Crystal record: Sc2CdHgIn2C4 (P-4m2)

This crystal was derived from ScCdInC2 (P-4m2; itself a randomly generated crystal) by making a 1 + 1 superlattice of Cd and Hg (001) planes (on the ordered crystal's own axes).

The geometry is from PBE (VASP, 520 eV cutoff) under symmetry constraints. Single-point runs followed with the hybrid HSE06 (VASP) and r2SCAN (VASP). Values from the machine-learned potential MACE-MPA-0 follow a separate relaxation.

Computing times, on virtual CPUs of a shared server
Method | k-points | Work | Runs | Total CPU time
PBE (VASP) | 6×6×1 to 7×7×5 | 4 cells of 5 to 20 atoms, relaxed | 29 | 51 min
r2SCAN (VASP) | 7×7×2 or 7×7×5 | 3 cells of 5 to 10 atoms, fixed geometry | 14 | 23 min
HSE06 (VASP) | 4×4×1 or 4×4×3 | 3 cells of 5 to 10 atoms, fixed geometry | 3 | 24 min
This crystal was computed as one of a series. A total includes any relaxation, mostly from another method's geometry, and further runs for band edges, spin states, other properties or references, whose cells and meshes can differ.

A machine-learned potential finds that this structure, once disturbed, distorts and gains at least 192 meV per atom. Spin-orbit coupling is left out of the properties listed below, though the crystal holds Hg. The formation energy's elemental references include diamond-cubic C.

Band gap (eV): PBE gives 0.21, HSE06 gives 0.88, r2SCAN gives 0.42
Formation energy (eV/atom): PBE gives 0.805, MACE-MPA-0 gives 0.836
Volume per atom (Å³): PBE gives 17.54, MACE-MPA-0 gives 17.64

The PBE gap is so narrow that the bands may be crossed or inverted.

At 0 K, MACE-MPA-0 finds it unstable, with imaginary vibration at the zone centre (down to 39i cm⁻¹). In PBE it is unstable against its elements.

data_Sc2CdHgIn2C4
_symmetry_space_group_name_H-M 'P-4m2'
_symmetry_Int_Tables_number 115
_cell_length_a 3.941
_cell_length_b 3.941
_cell_length_c 11.289
_cell_angle_alpha 90
_cell_angle_beta 90
_cell_angle_gamma 90
loop_
_atom_site_label
_atom_site_fract_x
_atom_site_fract_y
_atom_site_fract_z
C1 0.5 0 0.1361
C2 0 0.5 0.3686
Sc1 0 0 0.2506
Hg1 0 0 0
Cd1 0 0 0.5
In1 0.5 0.5 0
In2 0.5 0.5 0.5